Relaxed structures from a DFT study of S on C's site at the Si core of the basal 90° Shockley partial in SiC (P63mc)

They can include metastable forms and reference structures, such as a clean host or a free molecule. Learned potentials proposed many of the starting structures, and made any amorphous part.

The defect in the dipole's cell (C447SSi448, charge -2), relaxed in r2SCAN:
896
Lattice="19.5527 -20.1928 -1.5565 17.7566 20.1928 1.5522 0 0 12.3107" pbc="T T T"
Si 8.973 -2.384 -0.184
C 8.889 -5.504 -0.062
C 17.587 -17.961 -0.016
Si 19.379 -17.338 -0.008
C 19.464 -15.445 -0.012
Si 15.952 -14.792 -0.011
Si 21.252 -14.824 -0.013
C 15.98 -12.9 -0.012
C 21.294 -12.919 -0.013
Si 14.216 -12.271 -0.012
Si 19.522 -12.287 -0.012
Si 24.859 -12.313 -0.02
C 14.209 -10.397 -0.012
C 19.523 -10.394 -0.011
C 24.866 -10.401 -0.016
Si 12.433 -9.789 -0.014
Si 17.746 -9.764 -0.011
Si 23.083 -9.757 -0.012
Si 28.43 -9.773 -0.018
C 12.411 -7.915 -0.018
C 17.718 -7.871 -0.01
C 23.069 -7.849 -0.009
C 28.438 -7.845 -0.012
Si 8.883 -7.353 -0.035
Si 14.171 -7.281 -0.011
Si 19.487 -7.24 -0.008
Si 24.848 -7.202 -0.01
Si 30.237 -7.244 -0.028
C 14.128 -5.405 -0.007
C 19.431 -5.351 -0.005
C 24.82 -5.298 -0.002
C 30.27 -5.322 -0.038
Si 10.643 -4.886 -0.018
Si 5.409 -4.811 -0.021
Si 15.872 -4.747 -0.004
Si 21.196 -4.704 -0.006
Si 32.09 -4.699 -0.02
Si 26.607 -4.629 0.018
C 10.651 -3.055 -0.008
C 5.491 -2.926 -0.019
C 15.77 -2.856 0.004
C 21.074 -2.81 -0.008
C 32.207 -2.784 -0.039
C 26.489 -2.736 0.028
Si 13.986 -2.253 0.005
Si 3.791 -2.234 0.01
Si 19.26 -2.196 -0.002
Si 24.606 -2.107 0.013
C 13.78 -0.366 0.029
C 19.047 -0.311 0.002
C 36.019 -0.303 -0.009
C 4.054 -0.345 0.071
Si 5.931 0.248 0.123
Si 11.986 0.23 0.072
Si 27.186 0.622 0.317
Si 9.4 0.207 1.202
C 8.071 -3.027 1.363
Si 25.164 0.356 1.422
C 8.964 2.095 1.414
C 20.237 -17.978 1.532
C 22.126 -15.464 1.529
C 16.817 -15.426 1.526
Si 23.926 -14.85 1.522
Si 18.595 -14.809 1.526
C 13.333 -12.877 1.527
C 18.634 -12.91 1.527
C 23.963 -12.938 1.521
Si 16.867 -12.28 1.526
Si 22.187 -12.296 1.526
C 11.552 -10.408 1.526
C 16.863 -10.396 1.527
C 22.192 -10.394 1.527
C 27.539 -10.414 1.522
Si 9.775 -9.807 1.524
Si 15.088 -9.775 1.527
Si 20.41 -9.761 1.528
Si 25.754 -9.764 1.525
C 9.765 -7.942 1.511
C 15.062 -7.891 1.526
C 20.387 -7.862 1.531
C 25.748 -7.846 1.53
Si 11.529 -7.324 1.526
Si 16.824 -7.255 1.53
Si 22.162 -7.227 1.531
Si 27.53 -7.221 1.534
C 6.257 -5.457 1.516
C 11.508 -5.463 1.53
C 16.769 -5.37 1.534
C 22.11 -5.335 1.534
C 27.534 -5.302 1.545
Si 8.029 -4.875 1.458
Si 29.367 -4.893 1.529
Si 13.241 -4.785 1.531
Si 18.523 -4.725 1.534
Si 23.882 -4.674 1.536
C 2.892 -2.872 1.541
C 13.165 -2.896 1.544
C 18.406 -2.832 1.538
C 23.744 -2.787 1.542
S 29.389 -2.718 1.522
Si 6.372 -2.355 1.526
Si 11.394 -2.309 1.527
Si 16.606 -2.215 1.544
Si 21.925 -2.17 1.537
Si 33.14 -2.156 1.524
C 1.347 -0.317 1.549
C 21.679 -0.288 1.539
C 33.37 -0.272 1.498
Si 19.887 0.329 1.545
Si 35.175 0.346 1.52
Si 29.921 0.397 1.517
C 19.717 2.223 1.546
Si 5.18 2.798 1.541
Si 10.746 2.757 1.518
Si 16.149 2.82 1.548
Si 21.465 2.866 1.545
Si 31.869 2.902 1.538
C 5.253 4.699 1.536
C 10.689 4.659 1.531
C 16.067 4.712 1.544
C 21.395 4.752 1.548
C 31.932 4.787 1.542
Si 7.057 5.305 1.51
Si 12.468 5.313 1.539
Si 17.838 5.353 1.545
Si 28.428 5.458 1.545
C 7.085 7.228 1.526
C 12.448 7.223 1.541
C 17.8 7.25 1.545
C 23.12 7.279 1.548
C 28.429 7.325 1.542
Si 10.658 7.847 1.537
Si 16.015 7.867 1.544
Si 21.345 7.884 1.546
Si 26.653 7.914 1.548
C 10.66 9.766 1.54
C 16.008 9.763 1.544
C 21.33 9.764 1.543
C 26.645 9.777 1.538
Si 14.23 10.398 1.544
Si 19.56 10.394 1.544
Si 24.869 10.382 1.541
C 24.866 12.25 1.535
C 14.251 12.306 1.546
C 19.573 12.285 1.544
Si 16.041 12.928 1.545
Si 21.348 12.898 1.542
C 16.098 14.822 1.548
C 21.39 14.779 1.543
Si 17.895 15.449 1.549
Si 16.269 17.999 1.549
Si 26.82 -1.67 1.597
C 11.151 -0.421 1.593
C 16.385 -0.33 1.561
Si 3.153 0.308 1.569
Si 14.566 0.285 1.585
C 3.355 2.195 1.55
C 14.377 2.178 1.552
C 24.919 2.318 1.566
C 30.096 2.292 1.55
Si 26.648 2.977 1.595
C 26.666 4.844 1.572
Si 23.152 5.395 1.553
C 18.011 17.344 1.554
C 28.144 -0.196 1.712
C 6.743 -0.521 1.76
C 8.275 -0.526 2.473
Si 8.807 -2.355 2.906
Si 8.883 -7.34 3.046
C 8.878 -5.48 3.02
C 30.841 -0.215 3.028
Si 7.939 2.722 2.971
C 7.957 4.643 3.027
C 17.582 -17.961 3.064
Si 19.374 -17.338 3.066
C 19.461 -15.445 3.067
Si 15.96 -14.78 3.065
Si 21.249 -14.823 3.067
C 15.985 -12.894 3.067
C 21.293 -12.918 3.064
Si 14.216 -12.276 3.067
Si 19.521 -12.288 3.066
Si 24.86 -12.315 3.059
C 14.21 -10.402 3.067
C 19.523 -10.394 3.067
C 24.867 -10.402 3.066
Si 12.435 -9.794 3.064
Si 17.745 -9.766 3.067
Si 23.084 -9.758 3.067
Si 28.43 -9.772 3.065
C 12.418 -7.925 3.06
C 17.717 -7.873 3.069
C 23.07 -7.848 3.07
C 28.438 -7.844 3.074
Si 14.173 -7.282 3.064
Si 19.486 -7.241 3.07
Si 24.849 -7.201 3.071
Si 30.237 -7.243 3.082
C 14.131 -5.406 3.066
C 19.429 -5.352 3.073
C 24.821 -5.296 3.071
C 30.27 -5.32 3.095
Si 5.41 -4.817 3.065
Si 10.617 -4.83 3.05
Si 15.872 -4.745 3.073
Si 21.193 -4.705 3.073
Si 32.095 -4.705 3.077
Si 26.605 -4.618 3.079
C 5.497 -2.942 3.073
C 10.574 -2.936 3.057
C 15.767 -2.853 3.081
C 21.066 -2.814 3.077
C 32.22 -2.803 3.092
C 26.481 -2.719 3.135
Si 3.787 -2.245 3.08
Si 13.977 -2.247 3.087
Si 19.255 -2.197 3.079
Si 24.617 -2.096 3.063
C 3.973 -0.351 3.11
C 13.695 -0.366 3.142
C 19.035 -0.313 3.078
C 36.007 -0.3 3.073
C 24.328 -0.219 3.051
Si 5.762 0.245 3.146
Si 0.511 0.328 3.092
Si 17.24 0.312 3.089
Si 22.527 0.372 3.069
Si 32.589 0.386 3.054
C 6.067 2.133 3.067
C 11.658 2.119 3.087
C 17.064 2.205 3.085
C 22.34 2.257 3.088
C 32.722 2.268 3.075
C 27.53 2.399 3.149
Si 2.488 2.83 3.092
Si 13.448 2.78 3.091
Si 18.821 2.843 3.083
Si 24.076 2.908 3.09
Si 34.501 2.881 3.075
Si 29.28 3.006 3.085
C 13.376 4.68 3.082
C 18.74 4.731 3.084
C 24.032 4.794 3.102
C 29.308 4.858 3.079
Si 9.758 5.274 3.066
Si 15.157 5.332 3.084
Si 20.501 5.373 3.085
Si 25.783 5.441 3.104
Si 31.08 5.441 3.079
C 9.764 7.205 3.075
C 15.125 7.236 3.083
C 20.464 7.263 3.085
C 25.771 7.311 3.091
Si 7.981 7.857 3.069
Si 13.336 7.854 3.082
Si 18.685 7.876 3.083
Si 23.996 7.9 3.086
Si 29.315 7.92 3.081
C 13.335 9.761 3.083
C 18.673 9.764 3.083
C 23.984 9.769 3.08
Si 11.555 10.406 3.081
Si 16.9 10.397 3.083
Si 22.213 10.389 3.082
C 11.571 12.33 3.083
C 16.919 12.296 3.084
C 22.218 12.269 3.08
Si 13.367 12.946 3.082
Si 18.701 12.917 3.084
Si 23.991 12.868 3.074
C 18.756 14.805 3.086
C 13.413 14.854 3.083
Si 20.541 15.428 3.084
Si 15.229 15.469 3.085
C 15.337 17.366 3.086
Si 18.917 17.984 3.093
Si 30.536 -2.032 3.249
Si 11.817 0.22 3.188
Si 27.872 0.59 3.426
Si 8.334 0.217 4.296
C 8.057 -3.006 4.496
Si 29.963 0.566 4.478
C 8.793 2.082 4.503
C 20.235 -17.976 4.606
Si 22.043 -17.355 4.61
C 22.126 -15.461 4.603
C 16.813 -15.432 4.605
Si 23.923 -14.853 4.597
Si 18.595 -14.808 4.606
C 13.328 -12.886 4.606
C 18.632 -12.91 4.606
C 23.963 -12.939 4.598
Si 16.866 -12.28 4.607
Si 22.187 -12.296 4.603
C 11.552 -10.408 4.603
C 16.863 -10.395 4.607
C 22.193 -10.394 4.606
C 27.539 -10.414 4.601
Si 9.775 -9.808 4.598
Si 15.088 -9.773 4.605
Si 20.411 -9.761 4.606
Si 25.76 -9.755 4.603
C 9.766 -7.944 4.584
C 15.061 -7.889 4.605
C 20.389 -7.86 4.609
C 25.758 -7.831 4.608
Si 11.528 -7.322 4.59
Si 16.823 -7.255 4.607
Si 22.165 -7.222 4.609
Si 27.541 -7.183 4.613
C 6.258 -5.463 4.597
C 11.506 -5.457 4.583
C 16.768 -5.37 4.611
C 22.116 -5.327 4.611
C 27.536 -5.246 4.623
Si 8.02 -4.867 4.556
Si 13.246 -4.797 4.605
Si 18.523 -4.724 4.613
Si 23.89 -4.665 4.61
Si 29.338 -4.613 4.613
C 2.895 -2.867 4.62
C 13.179 -2.918 4.615
C 18.403 -2.832 4.618
C 23.764 -2.768 4.62
C 29.352 -2.633 4.618
Si 11.413 -2.363 4.627
Si 6.376 -2.295 4.608
Si 16.607 -2.215 4.621
Si 21.925 -2.169 4.617
Si 33.167 -2.169 4.625
C 1.363 -0.317 4.64
C 16.398 -0.33 4.628
C 21.663 -0.29 4.597
C 33.376 -0.279 4.606
Si 14.59 0.287 4.643
Si 19.877 0.328 4.613
Si 35.174 0.346 4.619
Si 25.087 0.395 4.605
C 3.369 2.19 4.634
C 14.393 2.18 4.625
C 19.712 2.222 4.623
C 24.955 2.292 4.64
C 30.145 2.405 4.619
Si 10.677 2.684 4.598
Si 5.2 2.784 4.631
Si 16.157 2.823 4.625
Si 21.458 2.867 4.621
Si 31.9 2.944 4.617
C 10.656 4.619 4.611
C 5.26 4.688 4.615
C 16.071 4.714 4.622
C 21.391 4.754 4.626
C 26.664 4.841 4.649
C 31.948 4.815 4.617
Si 7.065 5.292 4.587
Si 12.451 5.292 4.618
Si 17.84 5.355 4.623
Si 23.143 5.411 4.627
Si 28.429 5.45 4.628
C 7.087 7.22 4.605
C 12.44 7.212 4.619
C 17.801 7.251 4.623
C 23.116 7.289 4.625
C 28.43 7.319 4.622
Si 10.655 7.847 4.615
Si 16.016 7.868 4.621
Si 21.342 7.888 4.624
Si 26.654 7.913 4.625
C 10.659 9.766 4.619
C 16.008 9.764 4.621
C 21.328 9.766 4.621
C 26.645 9.775 4.616
Si 14.23 10.4 4.62
Si 19.558 10.395 4.622
Si 24.87 10.384 4.617
C 14.251 12.31 4.621
C 19.572 12.285 4.622
C 24.867 12.254 4.612
Si 16.042 12.929 4.623
Si 21.347 12.897 4.62
C 16.098 14.823 4.623
C 21.39 14.777 4.621
Si 17.896 15.452 4.625
C 18.01 17.348 4.631
Si 16.265 18.001 4.629
Si 27.344 -2.051 4.659
C 6.591 -0.402 4.688
Si 3.18 0.303 4.665
Si 26.666 2.98 4.673
C 11.022 -0.534 4.837
C 26.881 -0.219 4.778
C 9.48 -0.554 5.513
Si 8.973 -2.384 5.971
C 17.586 -17.963 6.138
Si 19.377 -17.339 6.147
C 19.464 -15.446 6.143
Si 15.949 -14.794 6.144
Si 21.251 -14.824 6.142
C 15.978 -12.902 6.143
C 21.294 -12.919 6.143
Si 14.214 -12.274 6.143
Si 19.522 -12.288 6.144
Si 24.859 -12.311 6.136
C 14.208 -10.399 6.143
C 19.523 -10.394 6.145
C 24.867 -10.397 6.141
Si 12.432 -9.789 6.141
Si 17.746 -9.764 6.145
Si 23.085 -9.754 6.144
Si 28.432 -9.765 6.14
C 12.411 -7.915 6.137
C 17.718 -7.872 6.146
C 23.074 -7.843 6.147
C 28.442 -7.836 6.145
Si 8.883 -7.353 6.121
Si 14.171 -7.281 6.144
Si 19.487 -7.24 6.148
Si 24.855 -7.195 6.146
Si 30.233 -7.212 6.14
C 8.889 -5.504 6.093
C 14.127 -5.405 6.148
C 30.265 -5.293 6.132
Si 10.643 -4.886 6.137
Si 5.409 -4.811 6.134
Si 32.085 -4.691 6.142
C 10.651 -3.055 6.147
C 5.492 -2.926 6.136
C 32.174 -2.783 6.139
Si 30.382 -2.104 6.147
C 24.226 -0.257 6.119
C 36.022 -0.305 6.148
C 30.65 -0.212 6.074
Si 22.479 0.351 6.137
Si 32.509 0.38 6.123
C 11.684 2.122 6.143
Si 7.947 2.72 6.092
C 7.959 4.644 6.126
Si 9.759 5.281 6.145
Si 7.982 7.858 6.147
C 19.43 -5.351 6.151
C 24.827 -5.283 6.153
Si 15.871 -4.747 6.151
Si 21.195 -4.704 6.151
Si 26.615 -4.613 6.184
C 15.768 -2.856 6.159
C 21.067 -2.811 6.157
C 26.562 -2.679 6.244
Si 13.985 -2.252 6.161
Si 3.792 -2.234 6.165
Si 19.254 -2.197 6.158
Si 24.622 -2.111 6.17
C 13.779 -0.366 6.185
C 4.054 -0.345 6.226
C 19.041 -0.311 6.163
Si 11.986 0.23 6.228
Si 0.505 0.329 6.166
Si 17.233 0.311 6.173
C 6.099 2.141 6.183
C 17.062 2.204 6.167
C 22.342 2.249 6.157
C 32.705 2.26 6.152
C 27.516 2.36 6.222
Si 13.46 2.794 6.155
Si 18.821 2.84 6.164
Si 24.064 2.934 6.158
Si 34.489 2.869 6.156
Si 29.27 2.957 6.173
C 13.382 4.687 6.157
C 18.74 4.729 6.163
C 24.028 4.805 6.162
C 29.297 4.827 6.167
Si 15.16 5.335 6.159
Si 20.501 5.372 6.164
Si 25.784 5.445 6.18
Si 31.07 5.426 6.158
C 9.764 7.208 6.152
C 15.127 7.238 6.159
C 20.464 7.262 6.163
C 25.771 7.313 6.167
Si 13.337 7.854 6.157
Si 18.685 7.876 6.162
Si 23.995 7.901 6.164
Si 29.315 7.921 6.159
C 13.337 9.76 6.158
C 18.673 9.764 6.161
C 23.985 9.77 6.158
Si 11.557 10.403 6.161
Si 16.9 10.397 6.161
Si 22.213 10.389 6.159
C 11.578 12.319 6.168
C 16.919 12.296 6.161
C 22.218 12.269 6.158
Si 13.372 12.943 6.164
Si 18.701 12.918 6.161
Si 23.992 12.865 6.153
C 13.421 14.843 6.167
C 18.755 14.807 6.163
Si 20.541 15.431 6.163
Si 15.232 15.461 6.166
C 15.356 17.36 6.172
Si 18.919 17.984 6.174
Si 5.931 0.248 6.279
Si 27.164 0.542 6.513
Si 9.4 0.207 7.357
C 8.071 -3.027 7.519
Si 8.029 -4.875 7.613
Si 25.076 0.533 7.569
C 8.964 2.095 7.569
C 20.237 -17.979 7.686
C 22.126 -15.464 7.684
C 16.815 -15.428 7.68
Si 18.594 -14.81 7.681
Si 23.926 -14.85 7.677
C 13.332 -12.878 7.683
C 18.633 -12.911 7.682
C 23.963 -12.937 7.676
Si 16.867 -12.281 7.681
Si 22.187 -12.295 7.681
C 11.552 -10.407 7.681
C 16.863 -10.396 7.682
C 22.193 -10.392 7.682
C 27.54 -10.411 7.677
Si 9.775 -9.807 7.679
Si 15.088 -9.775 7.682
Si 20.411 -9.76 7.683
Si 25.76 -9.755 7.68
C 9.765 -7.942 7.667
C 15.062 -7.892 7.681
C 20.389 -7.86 7.686
C 25.76 -7.832 7.684
Si 11.529 -7.324 7.681
Si 16.823 -7.255 7.685
Si 22.165 -7.223 7.686
Si 27.547 -7.189 7.688
C 6.257 -5.457 7.671
C 11.507 -5.463 7.685
C 16.768 -5.37 7.689
C 22.115 -5.329 7.689
C 27.556 -5.268 7.699
Si 13.24 -4.785 7.686
Si 18.522 -4.725 7.69
Si 23.89 -4.671 7.692
Si 29.382 -4.664 7.684
C 2.894 -2.873 7.696
C 13.165 -2.896 7.699
C 18.401 -2.833 7.696
C 23.769 -2.779 7.697
C 29.454 -2.764 7.683
Si 6.372 -2.355 7.682
Si 11.394 -2.309 7.683
Si 16.603 -2.216 7.701
Si 21.929 -2.173 7.695
Si 33.133 -2.169 7.679
C 11.151 -0.421 7.749
C 1.349 -0.317 7.704
C 16.383 -0.331 7.719
C 21.686 -0.29 7.696
C 33.372 -0.281 7.651
Si 3.154 0.308 7.724
Si 14.564 0.285 7.742
Si 19.888 0.328 7.703
Si 35.172 0.343 7.675
Si 29.93 0.405 7.671
C 3.356 2.195 7.706
C 14.377 2.178 7.708
C 19.722 2.222 7.702
C 30.088 2.296 7.708
C 24.911 2.388 7.711
Si 5.18 2.798 7.696
Si 10.746 2.757 7.673
Si 16.149 2.821 7.704
Si 21.469 2.864 7.702
Si 31.865 2.899 7.694
C 5.253 4.699 7.692
C 10.688 4.659 7.686
C 16.067 4.712 7.7
C 21.396 4.75 7.704
C 31.928 4.784 7.697
C 26.667 4.851 7.727
Si 7.057 5.306 7.666
Si 12.468 5.313 7.695
Si 17.838 5.354 7.701
Si 23.148 5.402 7.71
Si 28.429 5.462 7.701
C 7.085 7.228 7.682
C 12.448 7.224 7.697
C 17.8 7.25 7.7
C 23.12 7.283 7.704
C 28.429 7.327 7.697
Si 10.657 7.848 7.694
Si 16.015 7.867 7.7
Si 21.343 7.886 7.702
Si 26.653 7.918 7.703
C 10.659 9.767 7.698
C 16.009 9.762 7.7
C 21.33 9.765 7.699
C 26.646 9.779 7.694
Si 14.231 10.398 7.699
Si 19.559 10.395 7.699
Si 24.869 10.382 7.696
C 14.253 12.305 7.701
C 19.573 12.285 7.699
C 24.866 12.25 7.691
Si 16.042 12.927 7.701
Si 21.348 12.899 7.697
C 16.1 14.82 7.704
C 21.391 14.779 7.698
Si 17.896 15.449 7.705
C 18.015 17.343 7.711
Si 16.273 17.997 7.709
Si 27.654 -2.087 7.757
Si 26.662 2.993 7.754
C 6.744 -0.522 7.915
C 28.162 -0.236 7.873
C 8.275 -0.526 8.629
Si 8.807 -2.355 9.062
Si 7.939 2.722 9.127
C 17.583 -17.961 9.218
Si 19.374 -17.338 9.22
C 19.461 -15.445 9.221
Si 15.962 -14.779 9.219
Si 21.249 -14.823 9.222
C 15.986 -12.893 9.222
C 21.293 -12.918 9.219
Si 14.218 -12.274 9.222
Si 19.521 -12.287 9.221
Si 24.861 -12.313 9.213
C 14.21 -10.4 9.221
C 19.523 -10.394 9.222
C 24.868 -10.398 9.219
Si 12.435 -9.793 9.22
Si 17.745 -9.765 9.222
Si 23.085 -9.755 9.221
Si 28.432 -9.766 9.217
C 12.417 -7.925 9.215
C 17.718 -7.873 9.223
C 23.074 -7.844 9.224
C 28.442 -7.838 9.225
Si 8.883 -7.34 9.201
Si 14.173 -7.282 9.219
Si 19.487 -7.24 9.225
Si 24.856 -7.198 9.225
Si 30.234 -7.214 9.224
C 8.878 -5.48 9.176
C 14.13 -5.406 9.221
C 19.43 -5.352 9.228
C 24.83 -5.289 9.226
C 30.268 -5.296 9.234
Si 5.41 -4.817 9.22
Si 10.617 -4.83 9.206
Si 15.871 -4.745 9.228
Si 21.194 -4.705 9.229
Si 32.091 -4.7 9.225
Si 26.619 -4.619 9.229
C 5.497 -2.942 9.228
C 10.573 -2.936 9.213
C 15.765 -2.853 9.237
C 21.066 -2.815 9.229
C 32.194 -2.803 9.226
C 26.574 -2.686 9.231
Si 3.788 -2.245 9.236
Si 13.976 -2.247 9.243
Si 19.255 -2.198 9.233
Si 24.67 -2.116 9.21
Si 30.423 -2.109 9.193
C 19.038 -0.314 9.234
C 36.009 -0.302 9.226
C 24.412 -0.232 9.169
C 30.829 -0.245 9.159
Si 0.512 0.328 9.246
Si 17.241 0.311 9.245
Si 22.555 0.359 9.216
Si 32.574 0.369 9.199
C 6.067 2.133 9.223
C 11.658 2.119 9.242
C 17.066 2.205 9.241
C 22.354 2.248 9.243
C 32.719 2.26 9.226
Si 2.488 2.83 9.247
Si 13.447 2.781 9.247
Si 18.823 2.842 9.239
Si 34.498 2.876 9.228
Si 29.278 3.007 9.241
C 7.957 4.642 9.182
C 13.376 4.68 9.237
C 18.741 4.731 9.239
C 29.305 4.859 9.235
Si 9.758 5.274 9.221
Si 15.156 5.333 9.24
Si 20.502 5.372 9.242
Si 31.079 5.441 9.235
C 9.763 7.205 9.23
C 15.125 7.237 9.238
C 20.465 7.262 9.24
C 25.771 7.316 9.244
Si 7.981 7.86 9.224
Si 13.336 7.856 9.238
Si 18.685 7.876 9.239
Si 23.995 7.902 9.243
Si 29.316 7.921 9.237
C 13.334 9.764 9.238
C 18.674 9.764 9.238
C 23.984 9.77 9.236
Si 11.554 10.413 9.236
Si 16.9 10.397 9.238
Si 22.213 10.389 9.237
C 11.571 12.337 9.238
C 16.92 12.295 9.239
C 22.217 12.27 9.236
Si 13.368 12.947 9.237
Si 18.702 12.917 9.239
Si 23.991 12.868 9.229
C 13.416 14.848 9.238
C 18.757 14.805 9.241
Si 20.542 15.427 9.24
Si 15.228 15.466 9.24
C 15.339 17.363 9.241
Si 18.92 17.983 9.248
C 3.974 -0.351 9.265
C 13.694 -0.366 9.298
Si 5.762 0.245 9.301
Si 11.816 0.22 9.343
C 27.529 2.381 9.296
Si 24.075 2.927 9.266
C 24.033 4.801 9.259
Si 25.784 5.449 9.26
Si 27.877 0.565 9.58
Si 8.334 0.217 10.451
Si 29.971 0.567 10.604
C 9.766 -7.944 10.74
Si 11.528 -7.322 10.745
C 11.506 -5.458 10.738
Si 8.02 -4.866 10.712
C 8.057 -3.006 10.652
C 23.78 -2.773 10.747
C 29.357 -2.64 10.734
Si 33.169 -2.169 10.739
C 21.687 -0.29 10.744
C 8.793 2.082 10.658
Si 7.065 5.293 10.742
C 20.235 -17.975 10.761
Si 22.043 -17.354 10.765
C 22.126 -15.461 10.758
C 16.816 -15.429 10.76
Si 23.923 -14.853 10.752
Si 18.597 -14.806 10.761
C 13.333 -12.881 10.762
C 18.634 -12.909 10.761
C 23.963 -12.939 10.752
Si 16.867 -12.279 10.762
Si 22.187 -12.296 10.757
C 11.553 -10.408 10.759
C 16.863 -10.394 10.762
C 22.193 -10.394 10.759
C 27.539 -10.414 10.753
Si 9.776 -9.808 10.754
Si 15.088 -9.772 10.76
Si 20.411 -9.761 10.761
Si 25.76 -9.756 10.758
C 15.061 -7.889 10.76
C 20.389 -7.86 10.763
C 25.759 -7.833 10.763
Si 16.823 -7.255 10.763
Si 22.166 -7.222 10.764
Si 27.542 -7.188 10.762
C 6.258 -5.463 10.753
C 16.768 -5.37 10.766
C 22.117 -5.328 10.766
C 27.539 -5.256 10.774
Si 13.246 -4.797 10.76
Si 18.523 -4.725 10.768
Si 23.894 -4.668 10.763
Si 29.341 -4.617 10.753
C 2.894 -2.867 10.776
C 13.179 -2.918 10.771
C 18.404 -2.833 10.772
Si 11.413 -2.363 10.783
Si 6.376 -2.295 10.764
Si 16.607 -2.216 10.775
Si 21.939 -2.172 10.76
Si 27.356 -2.058 10.836
C 6.591 -0.402 10.843
C 1.363 -0.317 10.795
C 16.399 -0.331 10.783
C 33.376 -0.279 10.753
Si 3.18 0.303 10.82
Si 14.591 0.287 10.798
Si 19.89 0.328 10.763
Si 35.174 0.346 10.768
Si 25.123 0.391 10.783
C 3.369 2.19 10.789
C 14.393 2.18 10.78
C 19.717 2.221 10.776
C 24.964 2.288 10.796
C 30.152 2.406 10.765
Si 10.676 2.684 10.753
Si 5.2 2.784 10.786
Si 16.157 2.823 10.779
Si 21.464 2.863 10.782
Si 31.904 2.946 10.767
Si 26.673 2.991 10.822
C 10.655 4.619 10.766
C 5.26 4.689 10.77
C 16.071 4.714 10.777
C 21.394 4.751 10.78
C 26.666 4.849 10.798
C 31.951 4.817 10.772
Si 12.451 5.293 10.773
Si 17.84 5.355 10.778
Si 23.146 5.406 10.791
Si 28.432 5.454 10.785
C 7.087 7.221 10.759
C 12.44 7.213 10.774
C 17.801 7.251 10.778
C 23.117 7.286 10.783
C 28.431 7.322 10.778
Si 10.655 7.848 10.769
Si 16.016 7.867 10.776
Si 21.343 7.887 10.779
Si 26.654 7.914 10.782
C 10.659 9.766 10.772
C 16.009 9.763 10.776
C 21.329 9.765 10.776
C 26.645 9.775 10.772
Si 14.231 10.4 10.775
Si 19.559 10.395 10.777
Si 24.87 10.384 10.774
C 14.253 12.308 10.776
C 19.572 12.284 10.778
C 24.867 12.255 10.768
Si 16.042 12.928 10.777
Si 21.347 12.897 10.776
C 16.1 14.821 10.778
C 21.39 14.777 10.777
Si 17.896 15.451 10.779
C 18.014 17.347 10.784
Si 16.27 17.999 10.778
C 26.905 -0.227 10.939
C 11.022 -0.534 10.992
C 9.48 -0.554 11.668
Si 30.509 -2.03 12.087
C 30.672 -0.184 12.21
Si 7.947 2.72 12.247
C 24.216 -0.27 12.251
Si 0.504 0.33 12.321
Si 17.237 0.311 12.325
Si 22.492 0.355 12.297
Si 32.528 0.396 12.27
C 6.099 2.141 12.339
C 11.684 2.122 12.298
C 17.063 2.204 12.32
C 22.339 2.249 12.316
C 32.711 2.269 12.305
Si 13.46 2.794 12.31
Si 18.822 2.84 12.318
Si 24.08 2.9 12.34
Si 34.494 2.873 12.31
Si 29.288 2.972 12.321
C 7.959 4.644 12.281
C 13.382 4.687 12.312
C 18.74 4.729 12.317
C 24.034 4.788 12.322
C 29.31 4.84 12.322
Si 9.759 5.28 12.3
Si 15.16 5.335 12.314
Si 20.502 5.371 12.319
Si 25.784 5.439 12.337
Si 31.077 5.434 12.314
C 9.764 7.208 12.307
C 15.127 7.238 12.315
C 20.464 7.261 12.318
C 25.771 7.31 12.323
Si 7.982 7.858 12.301
Si 13.337 7.854 12.312
Si 18.685 7.876 12.317
Si 23.996 7.9 12.32
Si 29.317 7.921 12.315
C 13.337 9.76 12.313
C 18.673 9.764 12.316
C 23.985 9.769 12.313
Si 11.557 10.402 12.31
Si 16.9 10.397 12.316
Si 22.213 10.388 12.315
C 11.578 12.318 12.309
C 16.919 12.296 12.317
C 22.218 12.268 12.313
Si 13.372 12.942 12.315
Si 18.701 12.918 12.317
Si 23.992 12.865 12.309
C 13.422 14.842 12.318
C 18.755 14.807 12.318
Si 20.541 15.431 12.318
Si 15.232 15.461 12.317
C 15.357 17.359 12.316
Si 18.919 17.984 12.329
C 27.542 2.415 12.358
